Relaxed structures: amorphous SiO2/HfO2 with an oxide layer of 50% Ba and 50% Zr

Each slab has the added oxide between SiO2 below and HfO2 above. Learned potentials melted, quenched and relaxed it. DFT then relaxed only its middle, for up to 12 steps.

A slab (Ba4Hf24O108Si24Zr4), relaxed in r2SCAN:
164
Lattice="10.5 0 0 0 10.5 0 0 0 30" pbc="T T F"
O 8.869 8.301 5.49
O 10.175 5.834 5.611
O 0.759 0.532 5.747
O 6.502 7.397 5.737
O 6.655 10.052 5.74
O 0.396 3.266 5.793
O 6.299 2.237 5.876
O 8.28 4 5.891
O 0.887 8.255 6.052
Si 7.415 8.677 6.134
Si 10.03 7.358 6.178
Si 9.808 4.388 6.286
O 5.803 4.938 6.289
Si 6.811 3.659 6.483
Si 0.844 1.93 6.598
Si 6.358 0.833 6.721
Si 0.954 9.727 6.733
Si 6.037 6.415 6.932
O 2.39 1.992 7.161
O 4.859 0.7 7.437
O 2.43 9.941 7.401
O 7.738 0.859 7.62
O 4.779 7.23 7.574
O 9.678 7.114 7.741
O 10.222 1.77 7.798
O 7.6 8.695 7.777
O 10.159 9.803 7.755
Si 3.263 0.778 7.872
O 9.866 4.404 7.9
O 6.827 3.411 8.08
O 7.197 6.24 8.091
Si 9.21 0.554 8.267
Si 8.287 7.394 8.509
O 2.878 5.903 8.642
O 4.265 3.652 8.898
Si 3.914 7.117 8.917
O 1.622 3.71 9.141
Si 5.818 3.451 9.345
Si 0.091 4.212 9.309
O 3.064 0.995 9.446
Si 2.984 4.478 9.402
O 3.096 8.374 9.507
O 9.082 0.304 9.85
O 5.96 2.01 9.999
O 0.127 5.653 9.994
O 8.607 7.385 10.096
O 4.942 6.732 10.162
O 9.952 3.144 10.332
O 6.058 4.513 10.567
O 0.647 8.097 10.571
Si 10.071 6.933 10.787
Si 2.206 8.41 10.913
Si 2.766 0.893 11.027
O 3.386 4.732 10.971
Si 4.851 5.438 11.19
Si 8.713 0.174 11.447
O 7.029 0.302 11.413
O 2.193 9.948 11.415
Si 5.828 1.412 11.478
O 1.63 1.971 11.537
O 4.26 0.994 11.689
Si 0.089 2.567 11.722
O 2.817 7.418 11.988
Ba 6.508 8.301 12.109
O 9.553 1.396 12.164
O 8.907 9.313 12.235
O 9.84 6.423 12.295
O 6.191 2.37 12.728
O 5.029 5.83 12.734
O 0.12 3.787 12.798
Si 10.408 5.314 13.437
Zr 3.272 6.533 13.848
O 5.891 10.471 13.848
O 1.367 5.847 13.918
Si 6.212 1.532 14.165
O 3.739 8.292 14.459
O 9.285 5.436 14.552
O 6.691 7.828 14.609
O 7.663 1.868 14.817
Ba 9.342 8.205 14.903
Ba 6.816 4.803 14.957
O 5.047 2.181 15.079
Zr 5.387 9.09 15.324
O 3.943 5.785 15.672
Ba 1.318 1.696 16.125
O 3.579 10.4 16.3
O 9.778 0.183 16.45
O 6.502 0.006 16.518
Hf 8.229 1.454 16.709
O 0.992 8.566 16.931
Hf 4.86 1.473 16.97
O 9.58 2.976 16.958
O 6.309 5.553 17.301
O 5.079 8.229 17.294
O 6.583 2.612 17.419
O 8.382 8.492 17.424
O 3.32 2.567 17.544
Hf 4.516 6.238 17.493
Hf 2.74 9.134 17.694
Hf 10.014 9.323 18.15
Zr 6.693 9.255 18.438
O 1.288 5.131 18.498
O 4.876 0.092 18.594
O 8.239 0.291 18.587
Hf 9.992 4.045 18.619
O 8.478 5.385 18.569
O 1.466 10.415 18.573
O 2.909 7.375 18.715
O 4.562 4.659 18.8
Hf 6.664 4.18 18.918
O 0.916 2.638 19.205
Hf 2.779 3.787 19.176
O 8.565 3.02 19.565
O 10.221 7.804 19.615
O 7.074 7.891 19.742
O 6.176 2.421 20.049
Zr 1.373 6.482 20.099
Hf 8.403 6.523 20.243
Hf 1.437 1.015 20.299
Hf 8.087 1.294 20.347
Hf 4.772 1.027 20.37
O 3.166 2.304 20.413
O 10.015 0.3 20.624
O 10.174 5.283 20.648
O 2.731 5.126 20.72
O 6.886 5.182 20.654
O 6.565 10.422 20.702
O 3.05 10.312 20.768
O 4.822 1.149 22.387
O 1.319 1.153 22.388
O 8.327 1.153 22.391
O 1.322 6.404 22.4
O 4.824 6.399 22.396
O 8.33 6.402 22.395
O 1.326 3.877 22.595
O 4.822 3.873 22.585
O 8.327 3.875 22.59
O 1.326 9.124 22.587
O 4.827 9.122 22.581
O 8.331 9.124 22.585
Hf 3.075 4.991 22.883
Hf 6.575 4.99 22.876
Hf 10.076 4.993 22.884
Hf 3.077 10.239 22.867
Hf 6.578 10.24 22.87
Hf 10.078 10.243 22.873
Hf 1.324 2.401 23.977
Hf 4.823 2.401 23.973
Hf 8.325 2.404 23.977
Hf 1.327 7.657 23.982
Hf 4.828 7.655 23.977
Hf 8.329 7.656 23.978
O 3.072 1.108 24.338
O 6.574 1.109 24.343
O 10.074 1.111 24.348
O 6.58 6.36 24.348
O 3.076 3.55 24.41
O 6.571 3.55 24.4
O 10.074 3.552 24.41
O 3.077 6.362 24.354
O 10.076 6.363 24.358
O 3.08 8.805 24.401
O 6.578 8.802 24.399
O 10.078 8.807 24.405

A slab (Ba4Hf24O108Si24Zr4), relaxed in r2SCAN:
164
Lattice="10.5 0 0 0 10.5 0 0 0 29" pbc="T T F"
O 4.819 0.511 5.031
O 2.461 5.691 5.194
O 5.513 8.206 5.183
O 7.657 6.452 5.336
O 1.726 8.403 5.298
O 7.354 10.024 5.299
O 10.147 10.12 5.271
O 2.208 0.648 5.359
O 3.628 3.132 5.385
O 5.112 5.533 5.371
O 10.402 6.494 5.565
Si 5.764 9.775 5.626
Si 3.611 1.467 5.707
Si 3.704 4.766 5.797
Si 6.106 6.777 5.775
Si 1.471 6.856 5.832
Si 1.202 9.896 5.777
Si 8.765 9.824 6.115
Si 8.962 6.721 6.307
O 8.879 8.307 6.712
O 5.441 9.821 7.233
O 8.666 0.412 7.305
O 3.866 1.414 7.308
O 3.632 4.993 7.418
O 1.766 6.825 7.441
O 6.324 6.992 7.38
O 1.096 9.805 7.382
O 8.414 3.063 7.453
O 8.94 5.704 7.586
Si 5.03 0.634 8.125
Si 7.987 1.631 8.102
O 6.371 1.542 8.175
Si 3.048 6.274 8.263
Si 8.961 4.293 8.383
O 4.09 7.516 8.461
O 0.04 3.918 8.743
Si 5.689 7.356 8.826
Si 1.008 9.581 8.999
O 6.419 8.687 9.407
O 1.101 8.038 9.477
O 4.675 0.118 9.599
O 8.427 1.693 9.671
O 2.523 5.822 9.707
O 2.189 10.471 9.672
O 10.153 10.044 9.816
O 8.571 4.528 9.945
O 5.823 6.219 9.993
Si 10.202 4.343 10.309
Si 1.474 6.814 10.463
Si 5.719 9.702 10.478
O 0.218 5.828 10.843
O 6.669 0.324 11.116
Si 2.478 0.639 11.126
O 3.062 2.145 11.051
Si 7.856 1.39 11.153
O 4.816 4.138 11.194
Si 10.191 10.256 11.43
O 0.046 3.413 11.535
Si 5.516 5.587 11.463
O 5.109 8.783 11.598
O 0.965 0.694 11.804
O 2.087 7.406 11.793
O 8.983 0.628 12.021
O 7.412 2.69 11.982
Si 3.596 3.393 11.955
O 2.439 4.438 12.306
O 6.91 5.274 12.323
O 10.203 8.857 12.252
O 3.21 10.292 12.28
O 4.668 6.452 12.534
Zr 3.569 8.286 12.785
Si 7.603 3.951 12.971
Zr 0.629 4.665 13.085
O 4.148 2.784 13.387
O 9.085 4.21 13.538
Si 0.222 8.161 13.635
O 0.156 6.554 13.711
O 1.695 8.693 14.082
Ba 1.7 0.782 14.383
O 6.793 3.612 14.373
O 1.281 3.431 14.627
O 4.373 8.467 14.657
Ba 5.721 6.232 14.916
O 9.777 8.735 14.892
Zr 5.246 2.328 14.954
O 2.859 5.925 15.187
O 4.012 0.826 15.383
O 6.616 0.834 15.518
O 6.935 8.541 15.728
Hf 5.277 9.746 15.803
Ba 9.034 3.063 15.883
Hf 2.429 4.365 16.038
O 4.652 3.893 16.28
Zr 8.56 9.528 16.297
O 9.996 0.675 16.586
O 0.449 4.788 16.647
Ba 1.232 7.569 16.563
O 4.591 9.731 17.695
O 6.91 5.458 17.832
O 1.797 2.513 18.012
O 2.432 5.462 17.985
O 9.357 8.624 17.95
O 7.289 10.057 17.956
O 7.009 2.366 18.137
Hf 5.656 3.919 18.135
O 1.798 9.748 18.05
O 4.47 2.202 18.192
Hf 0.593 0.834 18.297
Hf 5.66 0.655 18.608
O 9.783 2.893 18.607
Hf 0.598 4.428 18.566
O 9.778 5.769 19.142
O 4.3 7.645 19.32
Hf 7.913 5.895 19.525
Hf 3.136 9.298 19.522
Hf 8.333 9.391 19.504
O 9.554 0.531 19.61
O 4.432 4.35 19.617
Hf 8.296 2.242 19.717
Hf 3.093 2.374 19.668
Hf 3.236 6.086 19.721
O 4.269 0.496 20.02
O 1.753 0.832 20.114
O 7.237 4.063 20.128
O 1.889 7.649 20.138
O 7.314 7.704 20.098
O 7.042 0.619 20.192
O 1.84 4.108 20.185
O 3.031 2.393 21.785
O 8.284 2.393 21.803
O 3.026 5.891 21.784
O 8.279 5.897 21.802
O 3.032 9.406 21.786
O 8.287 9.403 21.803
O 0.501 2.393 21.989
O 5.758 2.395 21.995
O 0.499 5.892 21.986
O 5.753 5.897 21.989
O 0.504 9.395 21.991
O 5.759 9.398 21.994
Hf 1.619 0.645 22.271
Hf 6.873 0.646 22.288
Hf 1.615 4.143 22.269
Hf 6.869 4.146 22.285
Hf 1.613 7.644 22.267
Hf 6.868 7.646 22.286
Hf 4.278 2.394 23.376
Hf 9.536 2.391 23.386
Hf 4.277 5.894 23.373
Hf 9.533 5.891 23.385
Hf 4.281 9.398 23.374
Hf 9.538 9.393 23.386
O 2.987 0.65 23.747
O 2.984 4.146 23.742
O 2.985 7.647 23.736
O 0.185 0.642 23.806
O 5.428 0.645 23.808
O 8.242 0.645 23.765
O 0.18 4.142 23.803
O 5.424 4.148 23.803
O 8.238 4.144 23.759
O 0.181 7.639 23.801
O 5.423 7.645 23.805
O 8.238 7.646 23.759

A slab (Ba4Hf24O108Si24Zr4), relaxed in r2SCAN:
164
Lattice="10.5 0 0 0 10.5 0 0 0 29" pbc="T T F"
O 3.666 2.724 5.129
O 3.032 5.545 5.052
O 1.016 7.548 5.086
O 10.329 9.98 5.277
O 8.821 7.913 5.353
O 4.324 0.111 5.513
O 6.169 8.656 5.477
O 1.853 0.997 5.66
O 6.963 6.157 5.717
Si 2.386 6.914 5.734
O 3.54 8.05 5.714
O 9.912 2.078 5.773
Si 3.625 4.202 5.818
Si 10.304 8.427 5.755
Si 3.38 1.358 5.98
Si 7.364 7.682 6.02
Si 0.332 0.782 6.096
Si 4.714 9.126 6.058
O 7.902 3.769 6.205
O 5.187 4.408 6.186
O 10.488 4.592 6.497
Si 9.413 3.357 6.641
Si 6.7 4.818 6.563
O 2.556 3.998 7.042
O 1.871 6.428 7.217
O 10.494 8.426 7.385
Si 1.29 4.928 7.453
O 3.558 1.579 7.587
O 7.48 7.823 7.62
O 0.295 0.471 7.699
O 4.841 9.188 7.659
O 9.469 2.91 8.201
O 6.757 5.049 8.174
Si 10.331 9.633 8.475
O 4.723 3.605 8.801
O 8.784 9.79 8.86
Si 3.83 2.283 8.994
Si 7.584 8.698 8.992
O 1.016 4.722 9.053
Si 4.873 9.897 9.106
Si 5.625 4.875 9.313
O 4.984 6.368 9.312
O 6.46 9.837 9.34
O 4.526 0.928 9.667
O 0.719 9.309 9.756
O 2.573 2.754 9.915
O 4.012 8.859 9.981
Ba 8.44 1.775 10.128
Si 1.337 3.744 10.266
O 7.674 7.794 10.316
Si 4.384 7.343 10.466
O 6.048 4.375 10.771
O 3.076 6.532 10.865
O 0.274 2.815 11.11
Si 0.78 9.06 11.407
O 0.763 7.386 11.642
O 5.461 7.639 11.63
O 1.461 4.711 11.711
Si 6.992 8.216 11.79
O 9.902 9.795 11.901
Si 1.972 6.396 12.037
O 2.066 9.658 12.066
O 7.069 9.813 12.1
O 7.723 3.407 12.277
Si 6.195 4.111 12.403
Ba 4.139 0.286 12.511
Si 0.749 3.314 12.675
O 7.837 7.675 13.046
O 5.299 2.916 13.061
O 5.893 5.506 13.131
O 1.851 2.487 13.383
O 2.699 6.321 13.429
O 9.943 3.738 13.519
Zr 8.753 9.523 13.519
Si 8.449 3.012 13.717
O 8.604 1.408 13.955
O 4.535 8.635 14.067
O 10.14 8.06 14.15
Hf 4.577 6.547 14.373
O 7.488 3.701 14.792
O 4.813 0.78 14.989
Zr 5.376 2.723 15.173
O 7.446 9.843 15.206
O 4.737 4.724 15.343
Si 0.441 8.698 15.392
O 10.125 10.156 15.422
Ba 8.225 6.24 15.546
O 2.022 9.045 15.576
Zr 5.525 9.341 15.574
O 5.924 7.337 15.712
Ba 1.82 1.255 15.761
O 3.218 6.577 16.101
Zr 8.533 0.91 16.197
O 9.85 2.392 16.399
O 3.632 2.828 16.356
O 6.775 2.029 16.645
O 0.171 7.681 16.648
Hf 3.46 4.696 16.951
Hf 2.826 8.148 17.306
O 4.453 9.318 17.51
O 1.407 4.473 17.831
O 8.665 10.126 17.845
O 8.336 4.514 18.034
O 5.14 4.458 18.056
O 8.37 7.269 18.109
Hf 10.19 3.218 18.211
O 1.41 9.301 18.238
Hf 9.926 8.43 18.395
Hf 6.794 3.081 18.463
O 0.728 1.652 18.698
O 3.148 6.554 18.724
O 8.57 2.156 18.989
O 3.351 1.14 19.213
O 6.238 1.338 19.294
Hf 8.301 5.895 19.546
Hf 4.8 10.352 19.506
O 10.417 6.864 19.602
Hf 1.657 0.223 19.662
Hf 8.138 0.311 19.696
Hf 1.462 5.467 19.655
Hf 4.918 5.61 19.726
O 6.488 6.72 19.774
O 10.268 4.272 20.046
O 6.611 4.211 20.149
O 6.665 9.51 20.133
O 10.005 9.718 20.09
O 3.145 4.443 20.198
O 3.207 9.287 20.19
O 1.393 0.193 21.778
O 4.901 0.195 21.773
O 8.404 0.189 21.781
O 1.39 5.441 21.778
O 4.899 5.44 21.774
O 8.395 5.439 21.778
O 1.394 2.916 21.966
O 4.897 2.919 21.967
O 8.394 2.912 21.967
O 1.398 8.168 21.969
O 4.902 8.17 21.957
O 8.404 8.165 21.969
Hf 3.145 4.036 22.259
Hf 6.648 4.037 22.261
Hf 10.143 4.035 22.259
Hf 3.151 9.288 22.256
Hf 6.655 9.288 22.256
Hf 10.151 9.288 22.267
Hf 1.396 1.452 23.358
Hf 4.898 1.453 23.356
Hf 8.396 1.451 23.362
Hf 1.395 6.702 23.358
Hf 4.898 6.705 23.351
Hf 8.397 6.7 23.36
O 3.152 0.164 23.723
O 6.649 0.164 23.725
O 10.151 0.163 23.738
O 3.146 5.416 23.724
O 6.648 5.414 23.73
O 10.145 5.411 23.73
O 3.146 2.604 23.787
O 6.646 2.605 23.791
O 10.145 2.603 23.787
O 3.151 7.855 23.781
O 6.646 7.855 23.781
O 10.148 7.853 23.794

A slab (Ba4Hf24O108Si24Zr4), relaxed in r2SCAN:
164
Lattice="10.5 0 0 0 10.5 0 0 0 29" pbc="T T F"
O 9.397 2.346 5.056
O 0.727 4.237 5.089
O 8.346 4.826 5.062
O 1.41 1.772 5.525
Si 9.644 3.925 5.457
O 10.32 10.194 5.546
O 3.377 3.662 5.733
O 6.551 6.678 5.669
Si 10.37 1.303 5.841
Si 1.814 3.294 5.936
O 2.364 9.515 6.05
Si 7.235 5.285 6.179
O 6.019 4.172 6.324
O 4.699 8.564 6.274
Si 0.819 9.331 6.501
O 4.219 6.012 6.594
Si 4.443 4.417 6.717
Si 5.361 7.169 6.661
O 0.429 7.787 6.83
O 9.6 4.135 7.044
Si 3.451 9.07 7.178
O 9.992 1.498 7.423
O 1.483 3.366 7.534
O 7.773 5.666 7.689
O 2.749 7.837 8.016
O 0.869 9.965 8.001
O 4.112 3.984 8.241
Si 0.24 4.218 8.163
Si 1.226 7.245 8.178
O 5.928 7.349 8.189
O 4.053 10.207 8.181
O 0.948 5.666 8.274
Si 10.428 0.563 8.676
Si 6.982 6.374 8.908
O 9.032 10.32 9.112
O 0.467 7.81 9.454
O 6.394 10.29 9.521
Si 4.972 4.041 9.591
Si 4.761 10.229 9.645
O 10.326 3.747 9.677
O 5.963 5.358 9.726
O 5.935 2.785 9.765
O 0.454 1.302 10.011
O 7.925 6.945 10.071
Si 7.856 10.407 10.214
O 4.516 8.771 10.323
O 4.046 0.872 10.488
O 7.884 1.371 10.915
Si 0.383 2.705 10.871
O 4.022 4.267 10.924
Si 0.915 7.565 10.953
Si 6.74 2.48 11.195
O 1.681 6.104 11.155
O 1.864 3.11 11.339
O 1.877 8.767 11.328
O 8.176 9.245 11.323
Si 8.376 7.645 11.524
O 7.344 3.899 11.665
Si 3.052 5.404 11.744
O 4.175 6.596 11.667
O 10.029 7.516 11.762
Si 4.712 8.16 11.783
Zr 3.486 1.992 12.084
Zr 6.307 5.59 12.052
O 6.221 7.792 12.163
O 5.636 2.026 12.266
O 9.993 2.752 12.287
O 2.19 0.559 12.577
O 8.093 6.469 12.661
Si 2.327 9.49 12.71
O 3.945 9.078 12.88
O 2.796 4.97 13.244
Ba 0.084 5.522 13.534
O 5.496 5.008 13.625
Si 9.689 2.272 13.895
O 1.625 8.756 13.927
O 3.768 2.197 14.057
O 8.566 1.178 14.168
O 0.622 1.882 14.546
Ba 6.272 2.429 14.792
O 9.187 3.627 14.814
O 4.486 7.218 15.01
Hf 3.795 5.264 15.132
Ba 6.96 6.864 15.232
O 9.502 7.201 15.449
Zr 2.37 1.923 15.505
O 2.055 6.483 15.463
Hf 3.012 8.464 15.462
O 3.131 10.476 15.825
O 2.739 3.791 15.947
O 5.519 4.636 16.083
Ba 9.329 10.142 16.325
Hf 0.514 6.976 16.589
O 1.201 8.867 16.611
Hf 9.253 3.646 16.952
O 10.006 1.923 17.2
O 0.16 5.021 17.269
O 3.575 8.368 17.466
O 2.176 1.688 17.635
O 7.406 3.384 17.646
O 7.247 6.27 17.742
O 6.955 0.6 17.815
O 3.952 5.787 17.849
Hf 2.434 10.069 17.964
Hf 5.716 4.911 18.053
O 4.281 0.483 18.324
O 0.396 7.141 18.579
O 0.419 10.318 18.564
Si 5.752 10.386 18.683
O 5.835 8.8 18.979
Hf 0.366 1.85 19.145
O 5.276 3.229 19.126
O 9.573 3.535 19.127
O 8.805 8.772 19.149
Hf 3.725 7.24 19.229
Hf 7.428 2.104 19.301
Hf 3.423 2.377 19.307
Hf 0.394 5.181 19.347
O 1.743 3.495 19.413
Zr 7.464 7.374 19.405
O 2.284 8.779 19.595
Hf 0.225 8.705 19.769
O 9.045 1.09 19.91
O 5.587 6.233 19.858
O 5.966 0.819 20.011
O 2.157 0.934 19.98
O 2.184 6.058 19.978
O 9.088 6.071 19.998
O 0.356 2.186 21.547
O 3.862 2.182 21.545
O 7.362 2.183 21.546
O 0.354 7.437 21.56
O 3.861 7.433 21.557
O 7.362 7.435 21.559
O 3.864 4.908 21.749
O 0.363 10.157 21.746
O 3.863 10.155 21.743
O 7.364 10.155 21.746
O 0.364 4.91 21.753
O 7.365 4.908 21.751
Hf 2.113 0.771 22.028
Hf 5.615 0.77 22.029
Hf 9.113 0.773 22.031
Hf 2.114 6.023 22.043
Hf 5.615 6.022 22.042
Hf 9.113 6.026 22.046
Hf 0.364 3.434 23.134
Hf 3.864 3.433 23.131
Hf 7.365 3.432 23.134
Hf 0.362 8.69 23.141
Hf 3.863 8.688 23.138
Hf 7.364 8.688 23.14
O 2.112 2.14 23.499
O 5.613 2.139 23.5
O 9.112 2.14 23.506
O 2.111 7.394 23.513
O 5.612 7.393 23.514
O 9.111 7.394 23.521
O 2.117 4.58 23.565
O 5.614 4.579 23.564
O 9.115 4.581 23.566
O 2.115 9.835 23.559
O 5.612 9.835 23.56
O 9.114 9.837 23.562

A slab (Ba4Hf24O108Si24Zr4), relaxed in r2SCAN:
164
Lattice="10.5 0 0 0 10.5 0 0 0 29" pbc="T T F"
O 9.19 0.723 5.041
O 6.332 1.3 5.02
O 3.861 0.31 5.184
O 1.359 10.039 5.267
O 3.289 8.157 5.447
O 3.444 5.372 5.6
Si 7.74 1.018 5.795
Si 2.856 9.693 5.83
Si 10.483 0.13 5.912
Si 4.929 1.329 5.874
O 4.402 2.863 5.954
Si 3.821 6.833 6.226
O 5.456 6.79 6.243
Si 3.469 4.04 6.549
O 7.414 4.981 6.513
O 1.947 3.514 6.599
O 8.003 7.577 6.609
O 7.447 10.14 6.576
O 9.841 3.925 6.747
O 0.426 1.409 6.782
O 7.867 2.301 6.781
O 9.927 9.384 6.785
Si 6.879 6.454 6.938
Si 0.567 2.962 7.173
Si 8.284 3.799 7.209
Si 8.409 9.022 7.214
O 5.157 0.792 7.407
O 3.045 9.826 7.46
O 3.082 6.84 7.705
O 3.98 4.497 8.054
O 5.314 8.679 8.228
Si 4.472 10.071 8.233
O 6.716 6.516 8.557
O 0.556 2.949 8.791
O 8.104 3.951 8.801
O 8.279 9.181 8.806
Si 3.419 5.787 8.881
Si 5.718 7.509 9.306
O 6.378 2.152 9.701
O 2.123 5.435 9.713
O 4.516 0.134 9.769
O 4.495 6.576 9.84
Si 7.648 3.115 10.133
Si 0.05 2.834 10.319
O 9.038 2.245 10.447
Si 7.82 9.158 10.394
Si 5.731 0.945 10.559
O 6.562 8.062 10.551
O 7.018 0.004 10.854
O 0.195 4.312 10.989
O 0.966 1.789 11.19
Si 1.577 5.142 11.225
O 9.035 8.856 11.311
O 7.288 3.922 11.423
Ba 0.896 9.141 11.589
O 5.176 1.447 11.983
O 2.646 4.131 11.956
O 1.469 6.517 12.024
Ba 6.551 5.979 12.457
Si 1.185 1.668 12.824
O 2.77 1.416 13.035
O 4.081 5.991 13.165
Si 4.317 1.728 13.337
Si 3.414 4.55 13.34
O 0.338 0.44 13.395
O 0.553 2.982 13.579
Ba 8.266 1.375 13.704
O 4.425 3.325 13.723
O 3.064 8.807 13.711
O 5.556 8.476 13.831
Zr 2.273 7.117 13.948
O 0.319 7.906 13.951
O 8.144 8.475 14.134
O 4.987 0.868 14.537
O 2.314 4.925 14.482
Si 6.713 8.014 14.82
O 7.734 3.814 14.877
Si 9.588 8.303 14.899
O 6.908 6.416 15.048
Si 0.406 3.139 15.205
Zr 4.261 9.541 15.247
O 10.4 4.66 15.562
O 9.684 9.739 15.62
O 2.498 10.428 15.659
O 9.911 1.988 15.789
O 1.814 2.878 16.006
Hf 8.366 5.262 15.964
O 2.5 7.08 16.002
O 9.434 7.197 16.085
Hf 0.716 0.287 16.202
O 6.159 8.724 16.171
Hf 1.854 5.144 16.496
Ba 5.923 2.828 16.843
O 3.418 4.382 17.495
O 4.127 9.21 17.505
O 8.182 4.101 17.612
O 0.795 9.178 17.702
O 7.621 6.533 17.834
O 7.946 1.37 17.926
O 4.002 1.518 17.89
O 0.95 6.446 17.909
O 0.735 1.298 18.01
O 0.693 3.908 17.996
O 4.313 6.765 18.078
O 7.837 9.065 18.079
Hf 2.576 7.924 18.158
Zr 9.463 7.938 18.201
Hf 6.006 7.978 18.15
Hf 9.466 2.627 18.335
Hf 2.423 2.665 18.287
O 5.887 4.223 19.154
Zr 4.291 0.205 19.403
Hf 7.623 5.225 19.435
Hf 7.704 0.102 19.464
Hf 4.218 5.29 19.463
O 5.878 9.391 19.534
Hf 0.706 5.229 19.582
O 2.558 9.37 19.608
Hf 0.804 10.42 19.569
O 9.621 9.356 19.707
O 2.519 4.083 19.803
O 9.406 4.078 19.8
O 9.524 6.644 19.813
O 2.461 6.687 19.905
O 6.076 6.669 19.946
O 6.005 1.325 19.951
O 2.438 1.412 19.954
O 9.526 1.394 19.965
O 0.751 0.262 21.599
O 4.247 0.262 21.601
O 7.75 0.262 21.601
O 0.751 5.513 21.604
O 4.248 5.511 21.605
O 7.747 5.513 21.605
O 0.748 2.783 21.792
O 4.249 2.784 21.797
O 7.75 2.784 21.795
O 0.749 8.033 21.795
O 4.252 8.036 21.794
O 7.748 8.034 21.798
Hf 2.498 1.666 22.085
Hf 5.999 1.667 22.085
Hf 9.499 1.666 22.085
Hf 2.5 6.916 22.088
Hf 5.998 6.915 22.091
Hf 9.499 6.916 22.089
Hf 0.749 4.249 23.183
Hf 4.248 4.25 23.186
Hf 7.749 4.25 23.184
Hf 0.75 9.501 23.181
Hf 4.25 9.501 23.183
Hf 7.75 9.499 23.184
O 2.498 0.29 23.558
O 6 0.284 23.552
O 9.499 0.286 23.554
O 2.496 3.098 23.612
O 6 3.095 23.614
O 9.499 3.096 23.612
O 2.499 5.54 23.56
O 5.996 5.535 23.56
O 9.499 5.537 23.558
O 5.998 8.344 23.619
O 9.5 8.346 23.616
O 2.5 8.35 23.611

A slab (Ba4Hf24O108Si24Zr4), relaxed in r2SCAN:
164
Lattice="10.5 0 0 0 10.5 0 0 0 29" pbc="T T F"
O 3.067 4.83 5.048
O 4.667 7.1 5.116
O 5.625 4.54 5.167
O 2.52 8.545 5.243
O 5.421 1.825 5.428
O 1.335 2.779 5.457
O 0.708 10.421 5.5
Si 4.436 5.567 5.561
O 0.04 7.7 5.577
O 4.965 9.688 5.56
O 9.241 5.176 5.688
O 3.071 0.876 5.949
O 7.597 3.036 5.926
Si 4.02 8.399 5.852
Si 5.995 3.208 6.032
Si 1.106 8.886 5.96
Si 1.522 1.25 6.063
Si 2.011 4.146 6.09
Si 4.64 0.647 6.194
Si 10.241 6.297 6.355
O 1.077 5.396 6.543
Si 8.636 4.002 6.657
O 4.352 5.691 7.182
O 9.753 3.099 7.398
O 2.792 3.655 7.443
O 3.855 8.33 7.482
O 1.115 1.322 7.608
O 5.402 3.393 7.557
O 1.316 8.785 7.587
O 5.012 0.699 7.778
O 7.817 4.798 7.814
O 9.558 6.74 7.775
Si 4.153 4.334 8.041
Si 10.461 2.067 8.416
Si 2.661 8.774 8.504
Si 8.626 5.834 8.743
O 9.466 0.936 9.022
O 3.102 10.198 9.184
Si 4.596 0.343 9.281
O 3.786 4.694 9.537
O 7.474 6.585 9.603
O 0.546 2.93 9.659
O 2.491 7.763 9.727
O 5.672 9.732 9.812
O 9.47 5.007 9.892
O 4.645 1.662 10.253
Si 9.203 0.935 10.623
Si 10.069 3.704 10.739
O 7.976 10.445 10.937
O 8.933 2.493 11.048
O 5.143 6.136 11.006
Si 6.696 6.517 11.03
Si 3.804 5.215 11.072
Si 6.633 9.585 11.104
Si 2.491 7.887 11.346
O 10.457 0.359 11.471
O 6.924 8.046 11.544
Si 4.605 2.374 11.734
O 2.73 6.287 11.703
O 3.688 3.741 11.803
O 1.017 8.424 11.794
O 3.586 8.991 11.853
O 0.231 4.149 12.097
O 7.291 5.411 12.074
O 6.089 2.889 12.214
O 5.886 10.272 12.35
Si 0.421 9.767 12.607
O 3.89 1.228 12.702
Si 4.316 10.095 12.823
Ba 9.865 6.427 13.024
Si 6.575 4.25 13.088
O 9.689 9.317 13.56
O 1.501 10.418 13.599
O 5.255 4.776 13.817
O 7.819 3.851 14.04
Ba 1.497 2.728 14.195
Ba 8.09 1.131 14.347
O 4.441 9.563 14.297
O 1.18 7.483 14.511
O 2.682 4.726 15.243
O 10.048 5.246 15.444
Zr 0.663 9.418 15.453
O 6.615 6.078 15.712
Zr 4.701 5.069 15.829
Zr 4.012 0.224 15.921
O 10.193 0.747 15.91
Hf 1.425 6.154 15.904
O 6.13 0.685 16.036
Hf 8.082 4.683 16.008
O 3.11 1.906 16.147
O 2.41 9.567 16.165
O 6.147 3.624 16.343
O 3.498 6.818 16.463
Ba 6.286 8.345 16.611
O 8.515 2.815 16.768
O 0.025 7.956 16.797
Hf 6.595 2.029 17.524
O 1.18 3.073 17.808
Hf 9.987 1.737 17.876
O 8.449 5.5 17.886
O 4.251 10.451 17.884
O 4.527 5.079 18.001
O 1.127 0.486 18.148
O 8.18 0.687 18.135
O 1.255 5.951 18.061
Zr 2.798 1.819 18.293
O 4.765 2.387 18.394
Hf 9.716 7.09 18.39
O 8.045 8.264 18.374
Hf 3.4 6.791 18.502
O 5.059 7.887 18.814
O 6.84 3.087 19.327
O 9.793 3.233 19.397
O 2.631 8.46 19.396
Hf 1.129 4.37 19.479
Hf 4.515 9.59 19.649
Hf 8.277 9.812 19.614
Hf 4.87 4.039 19.653
Hf 8.171 4.503 19.678
O 10.115 8.491 19.74
Hf 1.156 9.759 19.716
O 2.828 3.224 19.767
O 6.364 10.451 20.039
O 2.917 0.466 20.122
O 9.913 0.51 20.105
O 2.951 5.67 20.125
O 9.945 5.739 20.085
O 6.39 5.466 20.173
O 1.167 4.463 21.77
O 4.664 4.461 21.772
O 8.164 4.462 21.77
O 1.166 9.713 21.768
O 4.664 9.711 21.77
O 8.166 9.712 21.767
O 1.167 1.74 21.963
O 4.666 1.739 21.964
O 8.165 1.738 21.962
O 1.167 6.989 21.964
O 4.666 6.987 21.967
O 8.167 6.988 21.963
Hf 2.915 0.626 22.253
Hf 6.415 0.626 22.252
Hf 9.916 0.626 22.252
Hf 2.915 5.875 22.255
Hf 6.416 5.875 22.255
Hf 9.916 5.875 22.254
Hf 1.167 3.211 23.353
Hf 4.666 3.21 23.354
Hf 8.166 3.21 23.353
Hf 1.166 8.462 23.353
Hf 4.667 8.461 23.354
Hf 8.167 8.461 23.351
O 2.913 4.506 23.73
O 6.415 4.507 23.729
O 9.916 4.504 23.726
O 2.914 9.756 23.727
O 6.417 9.757 23.726
O 9.914 9.755 23.724
O 2.917 2.064 23.778
O 6.416 2.065 23.777
O 9.915 2.064 23.776
O 2.916 7.314 23.779
O 6.417 7.316 23.777
O 9.916 7.314 23.778
